Relaxed structures: Sr2AlTaO6

In Sr2AlTaO6, a fraction x of the Sr atoms was replaced by Ca. Every composition used one cell of 10 atoms with 2 of these sites, and the atoms and the lattice relaxed.

SrCaAlTaO6 (F-43m), unstable to distortion according to a learned potential, relaxed in r2SCAN (our DFT code):
{"group": "F-43m", "cell": {"a": 7.729}, "sites": [["Al", "4a", 0, 0, 0], ["Ca", "4d", 0.25, 0.25, 0.75], ["O", "24f", 0, 0, 0.245], ["Sr", "4c", 0.25, 0.25, 0.25], ["Ta", "4b", 0, 0, 0.5]]}

SrCaAlTaO6 (F-43m), unstable to distortion according to a learned potential, relaxed in r2SCAN+D3(BJ) (our DFT code):
{"group": "F-43m", "cell": {"a": 7.707}, "sites": [["Al", "4a", 0, 0, 0], ["Ca", "4d", 0.25, 0.25, 0.75], ["O", "24f", 0, 0, 0.2448], ["Sr", "4c", 0.25, 0.25, 0.25], ["Ta", "4b", 0, 0, 0.5]]}

SrCaAlTaO6 (F-43m), unstable to distortion according to a learned potential, relaxed in LDA (SIESTA):
{"group": "F-43m", "cell": {"a": 7.647}, "sites": [["Al", "4a", 0, 0, 0], ["Ca", "4d", 0.25, 0.25, 0.75], ["O", "24f", 0, 0, 0.2447], ["Sr", "4c", 0.25, 0.25, 0.25], ["Ta", "4b", 0, 0, 0.5]]}
